Relaxed crystal structures

Ta2RuAu (P4/mmm), relaxed in r2SCAN:
{"group": "P4/mmm", "cell": {"a": 4.026, "c": 4.011}, "sites": [["Ta", "2e", 0, 0.5, 0.5], ["Ru", "1a", 0, 0, 0], ["Au", "1c", 0.5, 0.5, 0]]}

Ta2RuAu (P4/mmm), relaxed in r2SCAN:
{"group": "P4/mmm", "cell": {"a": 3.026, "c": 22.072}, "sites": [["Ru", "1a", 0, 0, 0], ["Ta", "2h", 0.5, 0.5, 0.0781], ["Ru", "2g", 0, 0, 0.1585], ["Ta", "2h", 0.5, 0.5, 0.2309], ["Ta", "2g", 0, 0, 0.3238], ["Au", "2h", 0.5, 0.5, 0.4095], ["Au", "1b", 0, 0, 0.5]]}

Ta2RuAu (P4/mmm), relaxed in r2SCAN:
{"group": "P4/mmm", "cell": {"a": 3.241, "c": 31.831}, "sites": [["Ta", "2g", 0, 0, 0.0474], ["Ta", "2g", 0, 0, 0.1436], ["Ta", "2g", 0, 0, 0.2417], ["Ta", "2g", 0, 0, 0.3432], ["Ta", "2h", 0.5, 0.5, 0.2927], ["Ru", "1c", 0.5, 0.5, 0], ["Ru", "2h", 0.5, 0.5, 0.0955], ["Ru", "2h", 0.5, 0.5, 0.1904], ["Au", "1d", 0.5, 0.5, 0.5], ["Au", "2g", 0, 0, 0.4466], ["Au", "2h", 0.5, 0.5, 0.3935]]}

Ta2RuAu (Pmm2), relaxed in r2SCAN:
{"group": "Pmm2", "cell": {"a": 38.53, "b": 3.403, "c": 9.155}, "sites": [["Au", "1b", 0, 0.5, 0.1667], ["Ta", "1b", 0, 0.5, 0.8423], ["Au", "1b", 0, 0.5, 0.5072], ["Ta", "2e", 0.0454, 0, 0.011], ["Au", "2e", 0.045, 0, 0.3374], ["Au", "2e", 0.0435, 0, 0.6782], ["Ta", "2f", 0.0886, 0.5, 0.1751], ["Ta", "2f", 0.0881, 0.5, 0.8421], ["Au", "2f", 0.0873, 0.5, 0.5106], ["Ta", "2e", 0.1315, 0, 0.0075], ["Au", "2e", 0.1325, 0, 0.3465], ["Au", "2e", 0.1323, 0, 0.6719], ["Ta", "2f", 0.1751, 0.5, 0.1757], ["Ta", "2f", 0.1751, 0.5, 0.8416], ["Au", "2f", 0.1797, 0.5, 0.5095], ["Ta", "2e", 0.2179, 0, 0.0096], ["Au", "2e", 0.2216, 0, 0.3365], ["Au", "2e", 0.2219, 0, 0.6824], ["Ta", "2f", 0.2631, 0.5, 0.1739], ["Ta", "2f", 0.2629, 0.5, 0.8469], ["Ta", "2f", 0.2645, 0.5, 0.5094], ["Ru", "2e", 0.3032, 0, 0.0102], ["Ru", "2e", 0.3029, 0, 0.3445], ["Ru", "2e", 0.3029, 0, 0.6761], ["Ta", "2f", 0.342, 0.5, 0.1772], ["Ta", "2f", 0.342, 0.5, 0.8435], ["Ta", "2f", 0.3425, 0.5, 0.5105], ["Ru", "2e", 0.3819, 0, 0.0103], ["Ru", "2e", 0.3817, 0, 0.3431], ["Ru", "2e", 0.3817, 0, 0.6776], ["Ta", "2f", 0.4212, 0.5, 0.1769], ["Ta", "2f", 0.4212, 0.5, 0.8436], ["Ta", "2f", 0.421, 0.5, 0.5103], ["Ru", "2e", 0.4606, 0, 0.0104], ["Ru", "2e", 0.4606, 0, 0.3437], ["Ru", "2e", 0.4606, 0, 0.6769], ["Ta", "1d", 0.5, 0.5, 0.1765], ["Ta", "1d", 0.5, 0.5, 0.8442], ["Ta", "1d", 0.5, 0.5, 0.5104]]}

Ta2Ru (I4/mmm), no spin, relaxed in r2SCAN:
{"group": "I4/mmm", "cell": {"a": 3.182, "c": 9.755}, "sites": [["Ru", "2a", 0, 0, 0], ["Ta", "4e", 0, 0, 0.3372]]}

Ta2RuAu (P4/nmm), relaxed in r2SCAN:
{"group": "P4/nmm", "origin": 2, "cell": {"a": 3.166, "c": 133.857}, "sites": [["Au", "2c", 0.25, 0.25, 0.0066], ["Au", "2c", 0.25, 0.25, 0.9803], ["Au", "2c", 0.25, 0.25, 0.0329], ["Au", "2c", 0.25, 0.25, 0.954], ["Au", "2c", 0.25, 0.25, 0.0592], ["Au", "2c", 0.25, 0.25, 0.9276], ["Au", "2c", 0.25, 0.25, 0.0855], ["Au", "2c", 0.25, 0.25, 0.9014], ["Au", "2c", 0.25, 0.25, 0.1119], ["Au", "2c", 0.25, 0.25, 0.8746], ["Ta", "2c", 0.25, 0.25, 0.1387], ["Ru", "2c", 0.25, 0.25, 0.8478], ["Ta", "2c", 0.25, 0.25, 0.1633], ["Ta", "2c", 0.25, 0.25, 0.8234], ["Ru", "2c", 0.25, 0.25, 0.1885], ["Ta", "2c", 0.25, 0.25, 0.7996], ["Ta", "2c", 0.25, 0.25, 0.2132], ["Ru", "2c", 0.25, 0.25, 0.7749], ["Ta", "2c", 0.25, 0.25, 0.2371], ["Ta", "2c", 0.25, 0.25, 0.7501], ["Ru", "2c", 0.25, 0.25, 0.2618], ["Ta", "2c", 0.25, 0.25, 0.7263], ["Ta", "2c", 0.25, 0.25, 0.2865], ["Ru", "2c", 0.25, 0.25, 0.7016], ["Ta", "2c", 0.25, 0.25, 0.3104], ["Ta", "2c", 0.25, 0.25, 0.6768], ["Ru", "2c", 0.25, 0.25, 0.3351], ["Ta", "2c", 0.25, 0.25, 0.653], ["Ta", "2c", 0.25, 0.25, 0.3598], ["Ru", "2c", 0.25, 0.25, 0.6283], ["Ta", "2c", 0.25, 0.25, 0.3836], ["Ta", "2c", 0.25, 0.25, 0.6035], ["Ru", "2c", 0.25, 0.25, 0.4084], ["Ta", "2c", 0.25, 0.25, 0.5797], ["Ta", "2c", 0.25, 0.25, 0.4331], ["Ru", "2c", 0.25, 0.25, 0.555], ["Ta", "2c", 0.25, 0.25, 0.4569], ["Ta", "2c", 0.25, 0.25, 0.5302], ["Ru", "2c", 0.25, 0.25, 0.4817], ["Ta", "2c", 0.25, 0.25, 0.5064]]}

Ta2RuAu (P4/mmm), relaxed in r2SCAN:
{"group": "P4/mmm", "cell": {"a": 3.031, "c": 29.181}, "sites": [["Ta", "1a", 0, 0, 0], ["Ru", "2h", 0.5, 0.5, 0.0615], ["Ta", "2g", 0, 0, 0.1168], ["Ta", "2h", 0.5, 0.5, 0.183], ["Ru", "2g", 0, 0, 0.2367], ["Ta", "2h", 0.5, 0.5, 0.2994], ["Au", "2g", 0, 0, 0.3655], ["Au", "2h", 0.5, 0.5, 0.4354], ["Ta", "1b", 0, 0, 0.5]]}

Ta2RuAu (Pmma), relaxed in r2SCAN:
{"group": "Pmma", "cell": {"a": 7.071, "b": 3.108, "c": 24.234}, "sites": [["Ta", "2e", 0.25, 0, -0.0001], ["Ta", "2e", 0.25, 0, 0.2533], ["Ta", "2e", 0.25, 0, 0.3827], ["Ta", "2e", 0.25, 0, 0.5111], ["Ta", "2e", 0.25, 0, 0.6222], ["Ta", "2e", 0.25, 0, 0.7315], ["Ta", "4j", 0.0034, 0.5, 0.0668], ["Ru", "4j", 0.0261, 0.5, 0.4398], ["Ru", "4j", 0.0351, 0.5, 0.3156], ["Au", "2e", 0.25, 0, 0.1313], ["Au", "2e", 0.25, 0, 0.8732], ["Au", "4j", 0.0145, 0.5, 0.8039]]}

Ta2RuAu (Pmmm), no spin, relaxed in r2SCAN:
{"group": "Pmmm", "cell": {"a": 3.535, "b": 3.112, "c": 24.125}, "sites": [["Ta", "1a", 0, 0, 0], ["Ta", "2t", 0.5, 0.5, 0.067], ["Au", "2q", 0, 0, 0.1297], ["Au", "2t", 0.5, 0.5, 0.1952], ["Ta", "2q", 0, 0, 0.2594], ["Ru", "2t", 0.5, 0.5, 0.3166], ["Ta", "2q", 0, 0, 0.3802], ["Ru", "2t", 0.5, 0.5, 0.4389], ["Ta", "1c", 0, 0, 0.5]]}
